Relaxed structures from a DFT study of the reaction Cl* + H* → HCl(g) (recombinative desorption) at the two atoms of one dimer (Ge-Cl and Ge-H) on otherwise clean Si(001)-2×1, with its top two layers of Ge

They can include metastable forms and reference structures, such as a clean host or a free molecule. Learned potentials proposed many of the starting structures, and made any amorphous part.

A slab (ClGe32H33Si80), relaxed in r2SCAN+rVV10 with the first 64 atoms held:
146
Lattice="15.3748 0 0 0 15.3748 0 0 0 25" pbc="T T F"
H 1.922 0.789 6
H 5.766 0.789 6
H 9.609 0.789 6
H 13.453 0.789 6
H 1.922 3.055 6
H 5.766 3.055 6
H 9.609 3.055 6
H 13.453 3.055 6
H 1.922 4.633 6
H 5.766 4.633 6
H 9.609 4.633 6
H 13.453 4.633 6
H 1.922 6.899 6
H 5.766 6.899 6
H 9.609 6.899 6
H 13.453 6.899 6
H 1.922 8.476 6
H 5.766 8.476 6
H 9.609 8.476 6
H 13.453 8.476 6
H 1.922 10.742 6
H 5.766 10.742 6
H 9.609 10.742 6
H 13.453 10.742 6
H 1.922 12.32 6
H 5.766 12.32 6
H 9.609 12.32 6
H 13.453 12.32 6
H 1.922 14.586 6
H 5.766 14.586 6
H 9.609 14.586 6
H 13.453 14.586 6
Si 1.922 1.922 6.968
Si 5.766 1.922 6.968
Si 9.609 1.922 6.968
Si 13.453 1.922 6.968
Si 1.922 5.766 6.968
Si 5.766 5.766 6.968
Si 9.609 5.766 6.968
Si 13.453 5.766 6.968
Si 1.922 9.609 6.968
Si 5.766 9.609 6.968
Si 9.609 9.609 6.968
Si 13.453 9.609 6.968
Si 1.922 13.453 6.968
Si 5.766 13.453 6.968
Si 9.609 13.453 6.968
Si 13.453 13.453 6.968
Si 0 1.922 8.327
Si 3.844 1.922 8.327
Si 7.687 1.922 8.327
Si 11.531 1.922 8.327
Si 0 5.766 8.327
Si 3.844 5.766 8.327
Si 7.687 5.766 8.327
Si 11.531 5.766 8.327
Si 0 9.609 8.327
Si 3.844 9.609 8.327
Si 7.687 9.609 8.327
Si 11.531 9.609 8.327
Si 0 13.453 8.327
Si 3.844 13.453 8.327
Si 7.687 13.453 8.327
Si 11.531 13.453 8.327
Si 3.859 0 9.684
Si 7.65 0 9.691
Si 11.541 0 9.686
Si 15.336 0 9.687
Si 3.877 3.842 9.685
Si 7.673 3.842 9.678
Si 11.57 3.842 9.686
Si 15.359 3.844 9.682
Si 3.856 7.687 9.683
Si 7.655 7.687 9.684
Si 11.554 7.687 9.679
Si 15.335 7.687 9.689
Si 3.877 11.533 9.685
Si 7.674 11.533 9.679
Si 11.57 11.533 9.686
Si 15.359 11.531 9.682
Si 1.91 0.001 10.979
Si 9.594 0 10.991
Si 1.931 3.845 10.979
Si 9.619 3.843 10.973
Si 1.91 7.688 10.982
Si 9.606 7.688 10.969
Si 1.931 11.532 10.979
Si 9.62 11.534 10.973
Si 5.748 -0.001 11.115
Si 13.432 0 11.109
Si 5.783 3.836 11.099
Si 13.473 3.847 11.11
Si 5.752 7.687 11.103
Si 13.435 7.687 11.117
Si 5.782 11.537 11.1
Si 13.473 11.527 11.11
Si 1.921 1.923 12.307
Si 9.613 1.929 12.317
Si 1.923 5.765 12.312
Si 9.648 5.763 12.287
Si 1.923 9.612 12.31
Si 9.648 9.612 12.286
Si 9.613 13.447 12.32
Si 1.922 13.454 12.309
Si 5.765 1.924 12.498
Si 13.456 1.922 12.491
Si 5.745 5.76 12.476
Si 13.443 5.761 12.502
Si 5.745 9.614 12.476
Si 13.443 9.613 12.503
Si 5.766 13.449 12.498
Si 13.456 13.452 12.491
Ge 0.053 1.786 13.844
Ge 3.788 2.058 13.844
Ge 11.486 2.056 13.849
Ge 11.458 5.665 13.841
Ge 7.747 5.769 13.774
Ge 0.049 5.899 13.842
Ge 0.05 9.471 13.841
Ge 7.747 9.606 13.774
Ge 3.788 9.745 13.849
Ge 11.457 9.709 13.841
Ge 3.791 13.314 13.847
Ge 0.053 13.585 13.844
Ge 7.74 1.78 13.854
Ge 3.789 5.626 13.851
Ge 11.488 13.317 13.852
Ge 7.739 13.593 13.856
Ge 10.564 -0.001 14.681
Ge 0.968 3.844 14.683
Ge 8.728 3.79 14.722
Ge 2.876 7.685 14.688
Ge 0.97 11.526 14.681
Ge 8.727 11.584 14.725
Ge 2.872 15.373 14.679
Ge 8.482 7.688 15.055
Ge 10.965 7.687 15.079
Ge 0.506 -0.001 15.533
Ge 8.197 0 15.537
Ge 3.337 3.839 15.54
Ge 11.096 3.861 15.539
Ge 0.506 7.686 15.532
Ge 3.339 11.53 15.54
Ge 11.096 11.511 15.54
H 11.43 7.688 16.542
Cl 7.565 7.687 17.043

A slab (Ge32H32Si80), relaxed in r2SCAN+rVV10 with the first 64 atoms held:
144
Lattice="15.3748 0 0 0 15.3748 0 0 0 25" pbc="T T F"
H 1.922 0.789 6
H 5.766 0.789 6
H 9.609 0.789 6
H 13.453 0.789 6
H 1.922 3.055 6
H 5.766 3.055 6
H 9.609 3.055 6
H 13.453 3.055 6
H 1.922 4.633 6
H 5.766 4.633 6
H 9.609 4.633 6
H 13.453 4.633 6
H 1.922 6.899 6
H 5.766 6.899 6
H 9.609 6.899 6
H 13.453 6.899 6
H 1.922 8.476 6
H 5.766 8.476 6
H 9.609 8.476 6
H 13.453 8.476 6
H 1.922 10.742 6
H 5.766 10.742 6
H 9.609 10.742 6
H 13.453 10.742 6
H 1.922 12.32 6
H 5.766 12.32 6
H 9.609 12.32 6
H 13.453 12.32 6
H 1.922 14.586 6
H 5.766 14.586 6
H 9.609 14.586 6
H 13.453 14.586 6
Si 1.922 1.922 6.968
Si 5.766 1.922 6.968
Si 9.609 1.922 6.968
Si 13.453 1.922 6.968
Si 1.922 5.766 6.968
Si 5.766 5.766 6.968
Si 9.609 5.766 6.968
Si 13.453 5.766 6.968
Si 1.922 9.609 6.968
Si 5.766 9.609 6.968
Si 9.609 9.609 6.968
Si 13.453 9.609 6.968
Si 1.922 13.453 6.968
Si 5.766 13.453 6.968
Si 9.609 13.453 6.968
Si 13.453 13.453 6.968
Si 0 1.922 8.327
Si 3.844 1.922 8.327
Si 7.687 1.922 8.327
Si 11.531 1.922 8.327
Si 0 5.766 8.327
Si 3.844 5.766 8.327
Si 7.687 5.766 8.327
Si 11.531 5.766 8.327
Si 0 9.609 8.327
Si 3.844 9.609 8.327
Si 7.687 9.609 8.327
Si 11.531 9.609 8.327
Si 0 13.453 8.327
Si 3.844 13.453 8.327
Si 7.687 13.453 8.327
Si 11.531 13.453 8.327
Si 3.861 0 9.685
Si 7.652 0 9.69
Si 11.544 0 9.684
Si 15.337 0 9.686
Si 3.878 3.843 9.686
Si 7.674 3.842 9.678
Si 11.569 3.843 9.687
Si 15.355 3.845 9.683
Si 3.854 7.687 9.683
Si 7.656 7.687 9.68
Si 11.553 7.687 9.68
Si 15.334 7.687 9.687
Si 3.878 11.532 9.686
Si 7.674 11.533 9.678
Si 11.57 11.531 9.687
Si 15.355 11.53 9.684
Si 1.911 0.001 10.978
Si 9.597 0 10.987
Si 1.93 3.844 10.977
Si 9.617 3.843 10.974
Si 1.907 7.688 10.981
Si 9.6 7.688 10.97
Si 1.93 11.532 10.977
Si 9.617 11.534 10.975
Si 5.751 -0.001 11.117
Si 13.434 0 11.108
Si 5.786 3.837 11.101
Si 13.469 3.853 11.117
Si 5.756 7.686 11.097
Si 13.437 7.687 11.116
Si 5.785 11.536 11.102
Si 13.469 11.52 11.117
Si 1.922 1.923 12.307
Si 9.617 1.926 12.315
Si 1.92 5.763 12.31
Si 9.668 5.767 12.294
Si 1.921 9.613 12.308
Si 9.668 9.61 12.294
Si 1.923 13.453 12.308
Si 9.617 13.45 12.317
Si 5.769 1.926 12.501
Si 13.457 1.923 12.489
Si 5.747 5.766 12.474
Si 13.425 5.769 12.511
Si 5.747 9.607 12.474
Si 13.425 9.604 12.512
Si 5.77 13.448 12.5
Si 13.457 13.451 12.488
Ge 0.054 1.786 13.843
Ge 3.79 2.059 13.843
Ge 11.491 2.061 13.85
Ge 3.789 5.627 13.847
Ge 7.736 5.761 13.809
Ge 0.043 5.9 13.838
Ge 0.044 9.469 13.838
Ge 7.736 9.612 13.808
Ge 3.788 9.746 13.846
Ge 3.792 13.315 13.845
Ge 0.054 13.584 13.843
Ge 7.746 1.781 13.855
Ge 11.451 5.766 13.88
Ge 11.451 9.609 13.879
Ge 11.493 13.313 13.852
Ge 7.746 13.59 13.856
Ge 2.873 -0.001 14.678
Ge 10.575 -0.001 14.678
Ge 0.964 3.847 14.681
Ge 8.772 3.786 14.708
Ge 2.871 7.686 14.682
Ge 8.87 7.686 14.725
Ge 0.965 11.523 14.679
Ge 8.771 11.586 14.71
Ge 8.207 -0.001 15.536
Ge 3.334 3.84 15.536
Ge 11.124 3.892 15.516
Ge 0.504 7.685 15.527
Ge 11.213 7.687 15.484
Ge 3.335 11.532 15.536
Ge 11.123 11.481 15.517
Ge 0.507 15.373 15.531

A slab (Ge32H32Si80), relaxed in r2SCAN+rVV10 with the first 64 atoms held:
144
Lattice="15.3748 0 0 0 15.3748 0 0 0 25" pbc="T T F"
H 1.922 0.789 6
H 5.766 0.789 6
H 9.609 0.789 6
H 13.453 0.789 6
H 1.922 3.055 6
H 5.766 3.055 6
H 9.609 3.055 6
H 13.453 3.055 6
H 1.922 4.633 6
H 5.766 4.633 6
H 9.609 4.633 6
H 13.453 4.633 6
H 1.922 6.899 6
H 5.766 6.899 6
H 9.609 6.899 6
H 13.453 6.899 6
H 1.922 8.476 6
H 5.766 8.476 6
H 9.609 8.476 6
H 13.453 8.476 6
H 1.922 10.742 6
H 5.766 10.742 6
H 9.609 10.742 6
H 13.453 10.742 6
H 1.922 12.32 6
H 5.766 12.32 6
H 9.609 12.32 6
H 13.453 12.32 6
H 1.922 14.586 6
H 5.766 14.586 6
H 9.609 14.586 6
H 13.453 14.586 6
Si 1.922 1.922 6.968
Si 5.766 1.922 6.968
Si 9.609 1.922 6.968
Si 13.453 1.922 6.968
Si 1.922 5.766 6.968
Si 5.766 5.766 6.968
Si 9.609 5.766 6.968
Si 13.453 5.766 6.968
Si 1.922 9.609 6.968
Si 5.766 9.609 6.968
Si 9.609 9.609 6.968
Si 13.453 9.609 6.968
Si 1.922 13.453 6.968
Si 5.766 13.453 6.968
Si 9.609 13.453 6.968
Si 13.453 13.453 6.968
Si 0 1.922 8.327
Si 3.844 1.922 8.327
Si 7.687 1.922 8.327
Si 11.531 1.922 8.327
Si 0 5.766 8.327
Si 3.844 5.766 8.327
Si 7.687 5.766 8.327
Si 11.531 5.766 8.327
Si 0 9.609 8.327
Si 3.844 9.609 8.327
Si 7.687 9.609 8.327
Si 11.531 9.609 8.327
Si 0 13.453 8.327
Si 3.844 13.453 8.327
Si 7.687 13.453 8.327
Si 11.531 13.453 8.327
Si 3.855 0 9.681
Si 7.647 0 9.687
Si 11.543 0 9.681
Si 15.335 0 9.687
Si 3.884 3.844 9.687
Si 7.675 3.844 9.681
Si 11.571 3.844 9.687
Si 15.363 3.844 9.681
Si 3.855 7.687 9.681
Si 7.648 7.687 9.687
Si 11.543 7.687 9.681
Si 15.335 7.687 9.687
Si 3.884 11.531 9.687
Si 7.675 11.531 9.681
Si 11.571 11.531 9.687
Si 15.363 11.531 9.681
Si 1.908 0.001 10.978
Si 9.596 -0.001 10.978
Si 1.935 3.846 10.977
Si 9.623 3.845 10.977
Si 1.908 7.688 10.979
Si 9.596 7.687 10.978
Si 1.935 11.533 10.977
Si 9.623 11.531 10.977
Si 5.743 0 11.107
Si 13.431 0 11.107
Si 5.788 3.844 11.107
Si 13.475 3.844 11.107
Si 5.743 7.687 11.107
Si 13.43 7.687 11.107
Si 5.788 11.531 11.107
Si 13.475 11.531 11.107
Si 1.922 1.924 12.307
Si 9.609 1.922 12.306
Si 1.923 5.766 12.31
Si 9.609 5.765 12.309
Si 1.922 9.611 12.307
Si 9.609 9.61 12.307
Si 1.923 13.454 12.309
Si 9.609 13.453 12.309
Si 5.765 1.922 12.49
Si 13.453 1.921 12.49
Si 5.766 5.765 12.49
Si 13.453 5.765 12.489
Si 5.765 9.609 12.49
Si 13.453 9.609 12.49
Si 5.765 13.452 12.49
Si 13.453 13.452 12.489
Ge 0.05 1.783 13.84
Ge 7.739 1.786 13.84
Ge 3.792 2.057 13.841
Ge 11.48 2.058 13.839
Ge 3.795 5.627 13.844
Ge 11.482 5.629 13.842
Ge 0.05 5.9 13.842
Ge 7.738 5.901 13.843
Ge 0.051 9.471 13.841
Ge 7.739 9.472 13.84
Ge 3.792 9.744 13.84
Ge 11.48 9.744 13.84
Ge 3.794 13.314 13.843
Ge 11.482 13.315 13.842
Ge 0.051 13.586 13.841
Ge 7.737 13.588 13.842
Ge 10.561 -0.001 14.673
Ge 0.967 3.841 14.676
Ge 8.657 3.844 14.678
Ge 2.875 7.685 14.675
Ge 10.562 7.686 14.676
Ge 0.968 11.528 14.677
Ge 8.656 11.53 14.677
Ge 2.875 15.373 14.675
Ge 8.194 0.001 15.528
Ge 3.335 3.841 15.531
Ge 11.026 3.842 15.528
Ge 0.509 7.686 15.528
Ge 8.195 7.688 15.528
Ge 3.336 11.528 15.53
Ge 11.025 11.529 15.529
Ge 0.508 15.373 15.527

A slab (ClGe32H33Si80), relaxed in r2SCAN+rVV10 with the first 64 atoms held:
146
Lattice="15.3748 0 0 0 15.3748 0 0 0 22.5" pbc="T T F"
H 1.922 0.789 6
H 5.766 0.789 6
H 9.609 0.789 6
H 13.453 0.789 6
H 1.922 3.055 6
H 5.766 3.055 6
H 9.609 3.055 6
H 13.453 3.055 6
H 1.922 4.633 6
H 5.766 4.633 6
H 9.609 4.633 6
H 13.453 4.633 6
H 1.922 6.899 6
H 5.766 6.899 6
H 9.609 6.899 6
H 13.453 6.899 6
H 1.922 8.476 6
H 5.766 8.476 6
H 9.609 8.476 6
H 13.453 8.476 6
H 1.922 10.742 6
H 5.766 10.742 6
H 9.609 10.742 6
H 13.453 10.742 6
H 1.922 12.32 6
H 5.766 12.32 6
H 9.609 12.32 6
H 13.453 12.32 6
H 1.922 14.586 6
H 5.766 14.586 6
H 9.609 14.586 6
H 13.453 14.586 6
Si 1.922 1.922 6.968
Si 5.766 1.922 6.968
Si 9.609 1.922 6.968
Si 13.453 1.922 6.968
Si 1.922 5.766 6.968
Si 5.766 5.766 6.968
Si 9.609 5.766 6.968
Si 13.453 5.766 6.968
Si 1.922 9.609 6.968
Si 5.766 9.609 6.968
Si 9.609 9.609 6.968
Si 13.453 9.609 6.968
Si 1.922 13.453 6.968
Si 5.766 13.453 6.968
Si 9.609 13.453 6.968
Si 13.453 13.453 6.968
Si 0 1.922 8.327
Si 3.844 1.922 8.327
Si 7.687 1.922 8.327
Si 11.531 1.922 8.327
Si 0 5.766 8.327
Si 3.844 5.766 8.327
Si 7.687 5.766 8.327
Si 11.531 5.766 8.327
Si 0 9.609 8.327
Si 3.844 9.609 8.327
Si 7.687 9.609 8.327
Si 11.531 9.609 8.327
Si 0 13.453 8.327
Si 3.844 13.453 8.327
Si 7.687 13.453 8.327
Si 11.531 13.453 8.327
Si 3.883 0 9.687
Si 7.678 0 9.685
Si 11.569 0 9.69
Si 15.36 0 9.684
Si 3.857 3.843 9.68
Si 7.648 3.842 9.687
Si 11.546 3.841 9.677
Si 15.34 3.843 9.686
Si 3.884 7.687 9.69
Si 7.667 7.687 9.679
Si 11.563 7.687 9.686
Si 15.362 7.687 9.683
Si 3.857 11.531 9.68
Si 7.649 11.532 9.687
Si 11.546 11.533 9.677
Si 15.34 11.532 9.686
Si 1.934 0.001 10.978
Si 9.625 0 10.99
Si 1.912 3.845 10.979
Si 9.601 3.841 10.972
Si 1.935 7.688 10.982
Si 9.613 7.687 10.973
Si 1.912 11.531 10.979
Si 9.602 11.533 10.972
Si 5.787 0 11.109
Si 13.471 0 11.113
Si 5.743 3.845 11.107
Si 13.434 3.838 11.101
Si 5.785 7.687 11.116
Si 13.467 7.688 11.104
Si 5.743 11.53 11.107
Si 13.434 11.536 11.101
Si 1.922 1.923 12.308
Si 9.605 1.928 12.318
Si 1.924 5.766 12.313
Si 9.578 5.76 12.288
Si 1.924 9.61 12.313
Si 9.579 9.614 12.289
Si 9.605 13.446 12.317
Si 1.922 13.453 12.307
Si 5.763 1.923 12.49
Si 13.452 1.924 12.496
Si 5.771 5.759 12.498
Si 13.468 5.761 12.48
Si 5.771 9.616 12.497
Si 13.468 9.613 12.48
Si 5.763 13.452 12.491
Si 13.452 13.45 12.497
Ge 3.791 1.789 13.843
Ge 0.053 2.055 13.843
Ge 0.054 5.627 13.847
Ge 7.757 5.635 13.829
Ge 11.47 5.789 13.788
Ge 3.797 5.905 13.847
Ge 3.797 9.472 13.846
Ge 11.47 9.587 13.789
Ge 0.054 9.742 13.846
Ge 7.757 9.738 13.829
Ge 0.053 13.313 13.844
Ge 3.79 13.588 13.843
Ge 11.48 1.782 13.854
Ge 7.731 2.06 13.851
Ge 7.732 13.313 13.85
Ge 11.479 13.595 13.853
Ge 8.649 0 14.677
Ge 2.876 3.848 14.681
Ge 10.5 3.795 14.72
Ge 0.975 7.685 14.681
Ge 2.876 11.528 14.681
Ge 10.499 11.581 14.72
Ge 0.971 15.372 14.678
Ge 8.304 7.687 14.995
Ge 10.786 7.688 15.121
Ge 3.338 0.001 15.532
Ge 11.017 0.001 15.535
Ge 0.506 3.839 15.535
Ge 3.343 7.689 15.542
Ge 0.506 11.53 15.535
Ge 8.129 11.516 15.55
Ge 8.129 3.858 15.55
H 11.377 7.688 16.535
Cl 7.506 7.686 17.037

A slab (ClGe32H33Si80), relaxed in r2SCAN+rVV10 with the first 64 atoms held:
146
Lattice="15.3748 0 0 0 15.3748 0 0 0 25" pbc="T T F"
H 1.922 0.789 6
H 5.766 0.789 6
H 9.609 0.789 6
H 13.453 0.789 6
H 1.922 3.055 6
H 5.766 3.055 6
H 9.609 3.055 6
H 13.453 3.055 6
H 1.922 4.633 6
H 5.766 4.633 6
H 9.609 4.633 6
H 13.453 4.633 6
H 1.922 6.899 6
H 5.766 6.899 6
H 9.609 6.899 6
H 13.453 6.899 6
H 1.922 8.476 6
H 5.766 8.476 6
H 9.609 8.476 6
H 13.453 8.476 6
H 1.922 10.742 6
H 5.766 10.742 6
H 9.609 10.742 6
H 13.453 10.742 6
H 1.922 12.32 6
H 5.766 12.32 6
H 9.609 12.32 6
H 13.453 12.32 6
H 1.922 14.586 6
H 5.766 14.586 6
H 9.609 14.586 6
H 13.453 14.586 6
Si 1.922 1.922 6.968
Si 5.766 1.922 6.968
Si 9.609 1.922 6.968
Si 13.453 1.922 6.968
Si 1.922 5.766 6.968
Si 5.766 5.766 6.968
Si 9.609 5.766 6.968
Si 13.453 5.766 6.968
Si 1.922 9.609 6.968
Si 5.766 9.609 6.968
Si 9.609 9.609 6.968
Si 13.453 9.609 6.968
Si 1.922 13.453 6.968
Si 5.766 13.453 6.968
Si 9.609 13.453 6.968
Si 13.453 13.453 6.968
Si 0 1.922 8.327
Si 3.844 1.922 8.327
Si 7.687 1.922 8.327
Si 11.531 1.922 8.327
Si 0 5.766 8.327
Si 3.844 5.766 8.327
Si 7.687 5.766 8.327
Si 11.531 5.766 8.327
Si 0 9.609 8.327
Si 3.844 9.609 8.327
Si 7.687 9.609 8.327
Si 11.531 9.609 8.327
Si 0 13.453 8.327
Si 3.844 13.453 8.327
Si 7.687 13.453 8.327
Si 11.531 13.453 8.327
Si 3.883 0 9.687
Si 7.677 0 9.685
Si 11.569 0 9.69
Si 15.36 0 9.684
Si 3.857 3.843 9.68
Si 7.648 3.842 9.686
Si 11.546 3.841 9.678
Si 15.34 3.843 9.686
Si 3.884 7.687 9.689
Si 7.666 7.687 9.679
Si 11.563 7.687 9.686
Si 15.362 7.687 9.684
Si 3.857 11.532 9.68
Si 7.649 11.532 9.686
Si 11.546 11.533 9.677
Si 15.34 11.532 9.686
Si 1.934 0.001 10.978
Si 9.624 -0.001 10.989
Si 1.912 3.845 10.979
Si 9.601 3.84 10.972
Si 1.935 7.688 10.982
Si 9.613 7.687 10.973
Si 1.912 11.531 10.98
Si 9.602 11.532 10.971
Si 5.787 0 11.109
Si 13.471 0 11.114
Si 5.743 3.845 11.107
Si 13.434 3.839 11.102
Si 5.785 7.688 11.116
Si 13.467 7.688 11.105
Si 5.743 11.53 11.107
Si 13.434 11.536 11.101
Si 1.921 1.923 12.307
Si 9.605 1.926 12.318
Si 1.923 5.765 12.313
Si 9.578 5.76 12.288
Si 1.924 9.61 12.312
Si 9.579 9.614 12.289
Si 9.606 13.445 12.315
Si 1.922 13.454 12.308
Si 5.763 1.923 12.49
Si 13.452 1.925 12.497
Si 5.771 5.759 12.498
Si 13.468 5.761 12.481
Si 5.771 9.617 12.497
Si 13.468 9.614 12.481
Si 5.764 13.453 12.491
Si 13.452 13.45 12.497
Ge 3.79 1.789 13.843
Ge 0.054 2.056 13.843
Ge 0.054 5.628 13.848
Ge 7.757 5.637 13.828
Ge 11.469 5.789 13.789
Ge 3.796 5.906 13.847
Ge 3.797 9.474 13.847
Ge 11.47 9.588 13.789
Ge 0.055 9.742 13.847
Ge 7.757 9.74 13.829
Ge 0.053 13.313 13.845
Ge 7.734 13.315 13.848
Ge 3.791 13.588 13.844
Ge 11.479 1.784 13.854
Ge 7.73 2.061 13.852
Ge 11.478 13.594 13.853
Ge 8.651 0.002 14.677
Ge 2.876 3.849 14.68
Ge 10.495 3.797 14.721
Ge 0.976 7.685 14.682
Ge 2.877 11.529 14.683
Ge 10.497 11.582 14.722
Ge 0.972 15.372 14.679
Ge 8.304 7.688 14.996
Ge 10.786 7.689 15.121
Ge 3.339 0.002 15.533
Ge 11.019 0.001 15.534
Ge 0.507 3.839 15.536
Ge 3.345 7.689 15.542
Ge 0.507 11.53 15.536
Ge 8.127 11.518 15.55
Ge 8.126 3.86 15.55
H 11.375 7.688 16.535
Cl 7.506 7.686 17.037

A slab (Ge32H32Si80), relaxed in r2SCAN+rVV10 with the first 64 atoms held:
144
Lattice="15.3748 0 0 0 15.3748 0 0 0 25" pbc="T T F"
H 1.922 0.789 6
H 5.766 0.789 6
H 9.609 0.789 6
H 13.453 0.789 6
H 1.922 3.055 6
H 5.766 3.055 6
H 9.609 3.055 6
H 13.453 3.055 6
H 1.922 4.633 6
H 5.766 4.633 6
H 9.609 4.633 6
H 13.453 4.633 6
H 1.922 6.899 6
H 5.766 6.899 6
H 9.609 6.899 6
H 13.453 6.899 6
H 1.922 8.476 6
H 5.766 8.476 6
H 9.609 8.476 6
H 13.453 8.476 6
H 1.922 10.742 6
H 5.766 10.742 6
H 9.609 10.742 6
H 13.453 10.742 6
H 1.922 12.32 6
H 5.766 12.32 6
H 9.609 12.32 6
H 13.453 12.32 6
H 1.922 14.586 6
H 5.766 14.586 6
H 9.609 14.586 6
H 13.453 14.586 6
Si 1.922 1.922 6.968
Si 5.766 1.922 6.968
Si 9.609 1.922 6.968
Si 13.453 1.922 6.968
Si 1.922 5.766 6.968
Si 5.766 5.766 6.968
Si 9.609 5.766 6.968
Si 13.453 5.766 6.968
Si 1.922 9.609 6.968
Si 5.766 9.609 6.968
Si 9.609 9.609 6.968
Si 13.453 9.609 6.968
Si 1.922 13.453 6.968
Si 5.766 13.453 6.968
Si 9.609 13.453 6.968
Si 13.453 13.453 6.968
Si 0 1.922 8.327
Si 3.844 1.922 8.327
Si 7.687 1.922 8.327
Si 11.531 1.922 8.327
Si 0 5.766 8.327
Si 3.844 5.766 8.327
Si 7.687 5.766 8.327
Si 11.531 5.766 8.327
Si 0 9.609 8.327
Si 3.844 9.609 8.327
Si 7.687 9.609 8.327
Si 11.531 9.609 8.327
Si 0 13.453 8.327
Si 3.844 13.453 8.327
Si 7.687 13.453 8.327
Si 11.531 13.453 8.327
Si 3.883 0 9.687
Si 7.675 0 9.681
Si 11.571 0 9.687
Si 15.362 0 9.681
Si 3.856 3.844 9.681
Si 7.648 3.844 9.687
Si 11.543 3.843 9.681
Si 15.335 3.844 9.687
Si 3.883 7.687 9.687
Si 7.675 7.687 9.681
Si 11.57 7.687 9.687
Si 15.362 7.687 9.681
Si 3.856 11.531 9.681
Si 7.648 11.531 9.687
Si 11.544 11.531 9.681
Si 15.335 11.531 9.687
Si 1.935 0 10.978
Si 9.622 -0.001 10.978
Si 1.909 3.844 10.977
Si 9.596 3.842 10.978
Si 1.934 7.688 10.978
Si 9.621 7.686 10.978
Si 1.909 11.531 10.978
Si 9.597 11.529 10.977
Si 5.788 0 11.107
Si 13.475 0 11.107
Si 5.744 3.844 11.107
Si 13.431 3.844 11.108
Si 5.788 7.688 11.107
Si 13.475 7.687 11.107
Si 5.744 11.531 11.107
Si 13.431 11.531 11.108
Si 1.922 1.922 12.307
Si 9.609 1.92 12.309
Si 1.922 5.766 12.308
Si 9.608 5.764 12.308
Si 1.922 9.61 12.308
Si 9.608 9.608 12.309
Si 1.923 13.453 12.308
Si 9.61 13.451 12.306
Si 5.766 1.923 12.49
Si 13.453 1.922 12.49
Si 5.766 5.766 12.491
Si 13.452 5.766 12.491
Si 5.766 9.61 12.49
Si 13.452 9.609 12.491
Si 5.766 13.454 12.491
Si 13.453 13.453 12.491
Ge 3.792 1.788 13.841
Ge 11.48 1.789 13.843
Ge 0.052 2.055 13.841
Ge 7.737 2.06 13.844
Ge 0.051 5.628 13.842
Ge 7.739 5.632 13.842
Ge 3.792 5.904 13.842
Ge 11.479 5.904 13.842
Ge 3.793 9.476 13.842
Ge 11.479 9.475 13.842
Ge 0.051 9.743 13.841
Ge 7.738 9.746 13.843
Ge 0.051 13.314 13.843
Ge 7.741 13.318 13.84
Ge 3.793 13.59 13.842
Ge 11.48 13.59 13.842
Ge 8.658 0.002 14.676
Ge 2.873 3.846 14.676
Ge 10.562 3.846 14.678
Ge 0.97 7.685 14.677
Ge 8.655 7.689 14.681
Ge 2.876 11.533 14.679
Ge 10.561 11.533 14.679
Ge 0.971 15.372 14.677
Ge 3.338 0.002 15.531
Ge 11.025 0.002 15.531
Ge 0.505 3.841 15.53
Ge 8.194 3.846 15.532
Ge 3.338 7.69 15.531
Ge 11.023 7.69 15.532
Ge 0.507 11.528 15.531
Ge 8.194 11.533 15.531
